Relaxed structures from a DFT study of Si on Sn's site in free-standing monolayer 1T-SnSe2

They can include metastable forms and reference structures, such as a clean host or a free molecule. Learned potentials proposed many of the starting structures, and made any amorphous part.

A slab (Se72SiSn35, charge +1, net moment 1 μB), relaxed in r2SCAN+rVV10:
108
Lattice="22.8928 0 0 -11.4464 19.8258 0 0 0 19" pbc="T T F"
Se 17.088 1.182 7.725
Se 11.607 17.619 7.65
Se 13.321 1.096 7.839
Se 11.422 4.386 7.839
Se 15.263 4.414 7.831
Se 9.518 7.675 7.826
Se 13.357 7.678 7.815
Se 17.2 7.67 7.85
Se -3.792 11.014 7.844
Se 3.814 11.028 7.848
Se 7.631 11.007 7.811
Se 11.446 10.975 7.777
Se 15.291 10.975 7.797
Se -5.696 14.317 7.841
Se 5.738 14.332 7.83
Se 9.543 14.303 7.777
Se 13.387 14.265 7.759
Se 7.631 17.68 7.831
Se 21.111 1.019 7.944
Se 5.664 1.097 7.941
Se 9.497 1.088 7.889
Se 19.17 4.338 7.944
Se 7.579 4.378 7.893
Se -1.874 7.712 7.9
Se 1.896 7.716 7.91
Se 5.696 7.68 7.871
Se 0.013 11.027 7.874
Se -1.894 14.336 7.87
Se 1.919 14.33 7.858
Se -7.597 17.633 7.906
Se -3.814 17.636 7.909
Se -0.004 17.63 7.882
Se 3.837 17.631 7.853
Se 1.789 1.056 8.038
Se 3.727 4.331 8.002
Se 0.008 4.427 8.003
Si 11.446 19.633 8.684
Sn 18.868 0.081 9.204
Sn 11.466 13.149 9.342
Sn 9.518 3.299 9.449
Sn 13.337 3.308 9.406
Sn 17.159 3.35 9.422
Sn 7.62 6.599 9.442
Sn 11.436 6.594 9.403
Sn 15.259 6.605 9.419
Sn -5.705 9.906 9.407
Sn 5.726 9.921 9.416
Sn 9.535 9.887 9.38
Sn 13.363 9.877 9.374
Sn -7.591 13.158 9.377
Sn -3.798 13.207 9.432
Sn 0.012 13.225 9.445
Sn 3.825 13.222 9.426
Sn 7.637 13.201 9.392
Sn 9.586 16.42 9.373
Sn 13.433 16.379 9.366
Sn 1.912 16.519 9.445
Sn 5.732 16.5 9.431
Sn 3.761 19.823 9.404
Sn 11.423 -0.002 9.455
Sn 5.696 3.311 9.527
Sn -3.804 6.649 9.469
Sn 3.813 6.645 9.498
Sn 0.008 6.662 9.538
Sn -1.899 9.931 9.451
Sn 1.921 9.936 9.456
Sn -5.693 16.486 9.472
Sn -1.897 16.516 9.47
Sn -7.612 19.811 9.535
Sn -3.829 19.818 9.499
Sn -1.84 3.413 9.669
Sn 1.843 3.397 9.721
Se 9.559 12.106 10.942
Se 13.364 12.082 10.936
Se 11.527 15.327 10.943
Se 11.247 19.186 10.94
Se 19.113 2.05 10.976
Se 11.454 2.202 11.012
Se 15.276 2.188 10.97
Se 9.542 5.505 11.008
Se 13.351 5.497 10.986
Se 17.162 5.492 11.024
Se 7.645 8.818 10.989
Se 11.446 8.8 10.962
Se 15.268 8.798 10.978
Se -3.839 8.86 11.024
Se 3.85 8.878 11.036
Se -5.725 12.098 10.99
Se -1.9 12.132 11.025
Se 1.928 12.143 11.023
Se 5.759 12.141 10.989
Se -7.612 15.333 10.999
Se -3.799 15.399 11.041
Se 0.017 15.424 11.034
Se 3.842 15.433 11.013
Se 7.634 15.412 10.998
Se 1.926 18.735 11.024
Se 5.79 18.75 10.956
Se 3.791 2.152 11.129
Se 7.621 2.191 11.064
Se 5.732 5.522 11.068
Se -1.983 5.635 11.131
Se 0.006 8.873 11.064
Se -5.749 18.677 11.102
Se -1.91 18.717 11.058
Se 1.964 5.651 11.153
Se -9.451 18.42 11.201
Se -0.03 2.655 11.35

A slab (Se72SiSn35, charge +1, net moment 1 μB), relaxed in rev-vdW-DF2:
108
Lattice="23.0873 0 0 -11.5437 19.9942 0 0 0 19" pbc="T T F"
Se 1.903 1.15 7.68
Se 11.498 17.77 7.684
Se 5.796 1.124 7.841
Se 13.469 14.413 7.843
Se -7.705 17.778 7.837
Se 9.643 1.104 7.928
Se 3.802 4.431 7.922
Se 11.579 4.43 7.941
Se 7.71 4.454 7.894
Se 5.764 7.775 7.933
Se 9.632 7.771 7.918
Se 13.497 7.755 7.941
Se 7.695 11.12 7.936
Se 11.543 11.093 7.898
Se 15.411 11.093 7.929
Se -5.773 14.443 7.928
Se 9.609 14.491 7.932
Se -3.85 17.774 7.927
Se 13.527 1.097 7.999
Se 15.455 4.409 8.013
Se -0.047 4.467 8.041
Se 17.358 7.734 7.998
Se -1.915 7.769 8.036
Se 1.894 7.782 7.999
Se -3.839 11.107 7.985
Se -0.005 11.108 8.01
Se 3.833 11.119 7.983
Se -1.925 14.443 7.981
Se 1.924 14.447 8.011
Se 5.754 14.466 8.004
Se 0.008 17.768 7.985
Se 3.861 17.771 8.039
Se 7.656 17.803 8.048
Se 17.454 1.08 8.116
Se 19.336 4.343 8.114
Se 21.42 0.964 8.209
Si -11.248 19.822 8.712
Sn 3.832 0.03 9.358
Sn 13.433 16.66 9.358
Sn 7.684 0.007 9.504
Sn 5.782 3.345 9.465
Sn 9.634 3.331 9.515
Sn 3.852 6.681 9.546
Sn 7.707 6.665 9.516
Sn 11.559 6.657 9.531
Sn 5.771 10 9.545
Sn 9.627 9.99 9.519
Sn 13.477 9.988 9.517
Sn 11.538 13.317 9.472
Sn 15.381 13.338 9.506
Sn -5.777 16.667 9.51
Sn 11.545 0 9.568
Sn 13.493 3.326 9.579
Sn 1.893 3.374 9.57
Sn 15.411 6.649 9.579
Sn -3.83 6.661 9.645
Sn -5.77 9.999 9.569
Sn -1.93 10.007 9.62
Sn 1.923 10.008 9.608
Sn -3.856 13.337 9.569
Sn -0.008 13.336 9.607
Sn 3.84 13.328 9.61
Sn 7.685 13.321 9.553
Sn -1.932 16.668 9.569
Sn 1.914 16.665 9.621
Sn 9.567 16.67 9.585
Sn 3.862 19.984 9.647
Sn 17.357 3.31 9.679
Sn 0.002 6.688 9.656
Sn 5.753 16.651 9.661
Sn -1.838 3.344 9.808
Sn 7.73 19.915 9.812
Se -10.174 19.204 10.702
Se 3.84 2.163 11.031
Se 11.594 15.589 11.038
Se 7.673 2.226 11.09
Se 5.777 5.531 11.11
Se 9.619 5.549 11.119
Se 7.704 8.882 11.126
Se 11.549 8.89 11.12
Se 9.644 12.226 11.116
Se 13.455 12.237 11.094
Se -5.814 12.263 11.149
Se -7.778 15.649 11.063
Se -5.896 18.909 11.062
Se -1.982 18.901 11.148
Se 11.533 2.226 11.153
Se 15.393 2.219 11.233
Se 1.977 5.565 11.201
Se 13.466 5.557 11.163
Se 17.321 5.558 11.232
Se -3.871 8.922 11.211
Se 0.008 8.911 11.23
Se 3.871 8.887 11.174
Se 15.384 8.895 11.153
Se -1.945 12.24 11.199
Se 1.919 12.223 11.21
Se 5.783 12.199 11.177
Se 3.83 15.534 11.233
Se 7.71 15.5 11.211
Se -3.887 15.576 11.151
Se -0.028 15.562 11.2
Se 1.882 18.889 11.213
Se 19.305 2.187 11.319
Se 0.129 2.405 11.315
Se -1.924 5.624 11.299
Se 9.53 18.69 11.32
Se 5.712 18.852 11.303

A slab (Se72SiSn35), relaxed in rev-vdW-DF2:
108
Lattice="23.0873 0 0 -11.5437 19.9942 0 0 0 19" pbc="T T F"
Se 5.733 1.102 7.894
Se 9.608 1.103 7.897
Se 13.48 1.103 7.9
Se 17.354 1.103 7.899
Se -0.002 4.431 7.91
Se 3.82 4.414 7.896
Se 7.687 4.437 7.886
Se 11.544 4.44 7.885
Se 15.401 4.438 7.89
Se 19.266 4.413 7.9
Se -1.92 7.769 7.915
Se 1.918 7.77 7.913
Se 5.759 7.769 7.897
Se 9.618 7.777 7.884
Se 13.471 7.777 7.886
Se 17.328 7.769 7.901
Se -3.844 11.11 7.914
Se -0.001 11.106 7.92
Se 3.843 11.11 7.913
Se 7.695 11.122 7.897
Se 11.544 11.119 7.886
Se 15.393 11.121 7.898
Se -5.774 14.449 7.912
Se -1.926 14.441 7.919
Se 1.925 14.441 7.919
Se 5.774 14.449 7.912
Se 9.632 14.479 7.896
Se 13.456 14.478 7.895
Se -7.707 17.779 7.907
Se -3.856 17.771 7.911
Se 0 17.768 7.913
Se 3.856 17.772 7.914
Se 7.706 17.78 7.91
Se 1.749 1.012 7.974
Se 21.337 1.01 7.978
Se 11.543 17.974 7.975
Si 0.001 -0.001 9.503
Sn 3.792 0 9.498
Sn 7.672 0 9.499
Sn 11.543 0 9.501
Sn 15.415 0.001 9.503
Sn 19.295 0.001 9.504
Sn -1.896 3.284 9.505
Sn 1.895 3.284 9.502
Sn 5.759 3.325 9.484
Sn 9.615 3.33 9.483
Sn 13.472 3.33 9.486
Sn 17.328 3.326 9.489
Sn -3.836 6.644 9.504
Sn 3.835 6.644 9.501
Sn 0 6.65 9.517
Sn 7.691 6.662 9.482
Sn 11.544 6.665 9.48
Sn 15.396 6.663 9.487
Sn -5.772 9.997 9.502
Sn -1.924 9.992 9.518
Sn 1.924 9.992 9.517
Sn 5.771 9.997 9.499
Sn 9.619 10.002 9.482
Sn 13.468 10.002 9.484
Sn -3.852 13.332 9.517
Sn 0 13.33 9.52
Sn 3.852 13.332 9.516
Sn 11.543 13.344 9.484
Sn -7.707 13.351 9.499
Sn 7.708 13.351 9.499
Sn -9.648 16.709 9.498
Sn -5.784 16.67 9.515
Sn -1.928 16.665 9.516
Sn 1.928 16.665 9.517
Sn 5.783 16.669 9.517
Sn 9.645 16.711 9.502
Se 0.002 2.02 11.029
Se -9.791 18.984 11.027
Se 9.794 18.983 11.03
Se 3.838 2.213 11.092
Se 7.687 2.223 11.087
Se 11.543 2.226 11.088
Se 15.399 2.224 11.091
Se 19.25 2.215 11.097
Se -1.911 5.517 11.108
Se 1.913 5.516 11.106
Se 5.769 5.546 11.087
Se 17.317 5.547 11.092
Se 9.618 5.553 11.081
Se 13.468 5.553 11.083
Se -3.849 8.873 11.105
Se 0 8.876 11.115
Se 3.849 8.873 11.102
Se 7.7 8.884 11.086
Se 11.543 8.888 11.081
Se 15.387 8.885 11.089
Se -5.785 12.226 11.103
Se -1.927 12.218 11.116
Se 1.926 12.218 11.116
Se 5.784 12.225 11.102
Se 9.625 12.225 11.087
Se 13.462 12.226 11.087
Se -7.723 15.581 11.103
Se -3.857 15.556 11.113
Se -0.001 15.555 11.115
Se 3.856 15.556 11.114
Se 7.722 15.579 11.105
Se 11.544 15.564 11.092
Se -5.81 18.892 11.103
Se -1.936 18.891 11.102
Se 1.935 18.891 11.104
Se 5.811 18.891 11.107
